Relaxed point defects in CdTe (F-43m)

Each is one defect in a periodic cell, named by the atoms that it adds and removes. Nearby atoms may have rearranged, and its site needn't be the most stable one. Unless it was free, the lattice is the bulk crystal's, which may come from another functional.

One interstitial O atom (Cd27OTe27), loosely relaxed in HSE06:
55
Lattice="9.8365 0 -9.8365 0 9.8365 -9.8365 9.8365 9.8365 0" pbc="T T T"
Cd 16.391 16.396 -19.665
Te 11.486 11.457 -18.01
Te 14.734 14.768 -18.028
Te 18.087 17.967 -18.025
Cd 6.682 9.797 -16.387
Cd 13.132 9.844 -16.364
Cd 9.863 13.126 -16.367
Cd 16.359 13.144 -16.365
Te 14.412 18.236 -15.069
Te 18.099 14.674 -14.76
Te 11.485 14.761 -14.753
Te 11.488 8.183 -14.733
Te 8.215 11.475 -14.735
Te 14.764 11.465 -14.725
O 14.87 16.575 -14.258
Cd 13.11 6.543 -13.086
Cd 9.85 9.833 -13.103
Cd 16.398 9.83 -13.088
Cd 6.557 13.124 -13.102
Cd 13.15 13.158 -13.11
Cd 9.853 16.402 -13.11
Cd 16.493 16.13 -12.958
Te 11.445 4.889 -11.474
Te 8.112 8.211 -11.536
Te 14.743 8.183 -11.458
Te 4.896 11.487 -11.467
Te 11.468 11.485 -11.49
Te 8.2 14.753 -11.471
Te 11.526 17.981 -11.457
Te 18.051 11.41 -11.423
Te 14.771 14.601 -11.324
Cd 9.699 6.516 -9.926
Cd 13.104 3.294 -9.814
Cd 3.321 6.513 -9.802
Cd 0.059 9.792 -9.817
Cd 6.518 9.835 -9.829
Cd 13.071 9.833 -9.846
Cd 9.823 13.099 -9.833
Cd 16.392 12.977 -9.72
Te 11.288 8.213 -8.338
Te 8.178 4.866 -8.176
Te 4.918 8.18 -8.168
Te 8.136 11.489 -8.21
Te 11.48 14.714 -8.195
Te 14.719 11.361 -8.118
Cd 12.898 6.53 -6.764
Cd 9.764 9.844 -6.584
Cd 0.05 6.518 -6.521
Cd 6.56 6.541 -6.538
Cd 13.104 13.096 -6.541
Te 4.901 4.895 -4.908
Te 8.19 8.18 -4.901
Te 11.421 11.454 -4.942
Cd 9.831 13.059 -3.251
Cd 3.213 0.063 -3.237

One interstitial O atom (Cd27OTe27, charge -1, atomic moments summing to 0.8 μB), loosely relaxed in HSE06:
55
Lattice="9.8365 0 -9.8365 0 9.8365 -9.8365 9.8365 9.8365 0" pbc="T T T"
Te 14.761 14.747 -18.165
Te 11.479 11.461 -18.034
Te 18.025 18.042 -18.034
Cd 16.121 13.307 -16.157
Cd 13.404 16.18 -16.133
Te 14.751 11.275 -14.756
O 14.76 14.745 -14.752
Te 18.116 14.742 -14.774
Te 14.753 18.233 -14.756
Te 11.449 8.183 -14.733
Te 8.233 11.479 -14.729
Te 11.391 14.747 -14.741
Cd 13.386 13.311 -13.354
Cd 16.104 16.178 -13.375
Cd 6.565 13.124 -13.11
Cd 9.83 9.834 -12.998
Te 8.097 8.105 -11.579
Te 11.549 11.544 -11.552
Te 11.448 4.942 -11.466
Te 14.726 8.188 -11.458
Te 18.027 11.462 -11.479
Te 8.219 14.732 -11.465
Te 11.481 18.042 -11.479
Te 4.944 11.473 -11.449
Te 14.743 14.745 -11.342
Cd 9.836 0.006 -9.836
Cd 6.59 3.269 -9.792
Cd 3.245 6.583 -9.791
Cd 9.836 6.716 -9.838
Cd 6.675 9.833 -9.847
Cd 12.998 9.838 -9.831
Cd 9.835 13.002 -9.838
Te 8.224 4.941 -8.21
Te 4.945 8.187 -8.217
Te 14.727 11.47 -8.226
Te 11.446 14.731 -8.214
Te 11.567 8.114 -8.106
Te 8.117 11.545 -8.126
Cd 9.839 9.837 -6.677
Cd 6.588 0.095 -6.58
Cd 9.818 3.275 -6.58
Cd 6.556 6.548 -6.552
Cd 0.023 6.58 -6.585
Cd 3.247 9.761 -6.587
Cd 13.104 13.121 -6.567
Te 4.914 4.898 -4.923
Te 8.222 8.184 -4.943
Te 11.436 11.476 -4.947
Cd 3.25 0.096 -3.255
Cd 0.02 3.275 -3.258
Cd 3.282 6.549 -3.285
Cd 9.812 6.581 -3.252
Cd 6.587 9.762 -3.251
Cd 3.247 3.272 -0.042
Cd 6.588 6.582 -0.043

One interstitial O atom (Cd27OTe27, charge -2), relaxed in HSE06:
55
Lattice="9.8365 0 -9.8365 0 9.8365 -9.8365 9.8365 9.8365 0" pbc="T T T"
Te 14.765 14.746 -18.225
Te 11.471 11.47 -18.037
Te 18.037 18.031 -18.035
Cd 13.463 16.06 -16.053
Cd 16.047 13.469 -16.043
Te 14.752 11.29 -14.751
Te 18.225 14.746 -14.764
O 14.759 14.773 -14.754
Te 14.753 18.232 -14.758
Te 11.463 8.207 -14.732
Te 8.22 11.454 -14.726
Te 11.286 14.752 -14.748
Cd 13.467 13.479 -13.463
Cd 16.052 16.062 -13.458
Cd 13.12 6.567 -13.115
Cd 6.566 13.117 -13.108
Cd 9.821 9.821 -12.955
Te 8.08 8.064 -11.595
Te 11.548 11.534 -11.556
Te 11.465 4.94 -11.464
Te 14.733 8.209 -11.461
Te 4.948 11.453 -11.454
Te 18.039 11.472 -11.473
Te 8.22 14.72 -11.453
Te 11.472 18.034 -11.475
Te 14.746 14.75 -11.281
Cd 6.721 9.822 -9.854
Cd 9.837 0.004 -9.835
Cd 6.577 3.266 -9.777
Cd 3.254 6.585 -9.775
Cd 9.835 6.728 -9.84
Cd 12.955 9.828 -9.825
Cd 9.835 12.953 -9.835
Te 8.211 4.942 -8.211
Te 4.94 8.211 -8.21
Te 14.723 11.452 -8.222
Te 11.45 14.719 -8.223
Te 11.582 8.077 -8.092
Te 8.117 11.531 -8.12
Cd 9.851 9.826 -6.717
Cd 6.578 0.074 -6.577
Cd 9.782 3.268 -6.574
Cd 0.061 6.581 -6.58
Cd 6.559 6.568 -6.556
Cd 3.258 9.795 -6.577
Cd 13.108 13.116 -6.566
Te 11.453 11.451 -4.95
Te 4.918 4.9 -4.922
Te 8.21 8.21 -4.941
Cd 3.261 0.073 -3.26
Cd 0.061 3.267 -3.262
Cd 9.779 6.584 -3.254
Cd 6.581 9.795 -3.255
Cd 3.262 3.265 -0.054
Cd 6.584 6.582 -0.056

One interstitial O atom (Cd27OTe27, charge +2), loosely relaxed in HSE06:
55
Lattice="9.8365 0 -9.8365 0 9.8365 -9.8365 9.8365 9.8365 0" pbc="T T T"
Te 18.036 17.978 -18.063
Te 11.561 11.475 -18.012
Te 14.78 14.783 -18.008
Cd 9.838 13.078 -16.385
Te 14.756 11.451 -14.774
Te 11.468 14.652 -14.75
Te 18.012 14.753 -14.812
Te 11.488 8.182 -14.745
Te 8.216 11.457 -14.676
Te 14.33 17.746 -14.316
Cd 9.833 3.368 -13.141
Cd 9.87 9.777 -13.074
Cd 13.121 13.05 -13.104
Cd 6.677 6.44 -13.014
O 13.312 16.827 -12.893
Te 11.883 17.747 -11.882
Te 18.011 11.466 -11.579
Te 11.472 4.917 -11.477
Te 14.723 8.188 -11.514
Te 11.456 11.452 -11.464
Te 14.758 14.675 -11.469
Te 8.212 14.766 -11.455
Te 8.212 8.163 -11.447
Te 5.007 11.564 -11.381
Cd 13.065 9.775 -9.875
Cd 16.391 13.082 -9.853
Cd 13.132 3.371 -9.822
Cd 9.826 6.515 -9.812
Cd 6.577 9.783 -9.816
Cd 9.812 13.081 -9.839
Cd 3.367 6.432 -9.711
Cd 9.516 0.4 -9.523
Te 8.197 4.836 -8.2
Te 4.941 8.16 -8.191
Te 11.451 8.165 -8.201
Te 8.181 11.452 -8.208
Te 14.67 11.458 -8.232
Te 11.426 14.735 -8.208
Cd 6.89 0.38 -6.898
Cd 3.272 3.345 -6.566
Cd 6.579 6.516 -6.578
Cd 13.002 6.464 -6.61
Cd 9.798 9.796 -6.598
Cd 6.548 13.081 -6.576
Cd 0.049 6.561 -6.517
Cd 3.317 9.775 -6.535
Te 8.192 8.162 -4.952
Te 11.372 11.56 -5.022
Te 4.925 4.906 -4.934
Cd 9.763 6.461 -3.386
Cd 3.263 0.518 -3.276
Cd 6.567 3.353 -3.27
Cd 3.278 6.528 -3.297
Cd 6.524 9.777 -3.338
Cd 6.491 6.559 -0.072

One interstitial O atom (Cd27OTe27, charge +1, atomic moments summing to 0.7 μB), relaxed in HSE06:
55
Lattice="9.8365 0 -9.8365 0 9.8365 -9.8365 9.8365 9.8365 0" pbc="T T T"
Cd 13.097 13.129 -19.63
Te 11.481 11.441 -18.011
Te 14.734 14.771 -18.017
Te 18.054 17.948 -17.995
Cd 6.766 9.946 -16.456
Cd 9.868 13.124 -16.383
Cd 16.354 13.127 -16.362
Te 14.363 18.279 -15.104
Te 11.485 8.168 -14.735
Te 14.758 11.448 -14.736
Te 8.238 11.501 -14.699
Te 18.105 14.644 -14.748
Te 11.486 14.758 -14.75
O 14.952 16.706 -14.272
Cd 9.871 9.818 -13.103
Cd 13.149 13.132 -13.124
Cd 6.715 6.285 -12.928
Te 11.459 4.878 -11.469
Te 8.128 8.223 -11.525
Te 14.741 8.171 -11.473
Te 11.465 11.491 -11.495
Te 8.196 14.754 -11.464
Te 18.053 11.386 -11.429
Te 4.931 11.5 -11.433
Te 11.503 17.949 -11.443
Te 14.771 14.602 -11.349
Cd 9.703 6.502 -9.931
Cd 13.07 9.818 -9.889
Cd 3.334 6.496 -9.79
Cd 16.373 6.553 -9.843
Cd 0.032 9.786 -9.792
Cd 6.534 9.819 -9.8
Cd 9.825 13.102 -9.836
Cd 16.416 12.988 -9.743
Te 11.281 8.227 -8.363
Te 8.179 4.862 -8.178
Te 4.917 8.169 -8.172
Te 8.147 11.496 -8.208
Te 11.476 14.711 -8.193
Te 14.704 11.358 -8.14
Cd 12.83 6.499 -6.816
Cd 9.742 9.824 -6.591
Cd 0.051 6.5 -6.505
Cd 6.55 6.531 -6.543
Cd 3.288 9.82 -6.53
Cd 13.108 13.109 -6.546
Te 11.448 11.414 -4.957
Te 4.899 4.888 -4.912
Te 8.18 8.17 -4.911
Cd 6.549 3.31 -3.263
Cd 3.273 6.532 -3.261
Cd 9.823 6.552 -3.289
Cd 6.554 9.816 -3.263
Cd 9.851 13.043 -3.225
Cd 3.123 0.166 -3.074
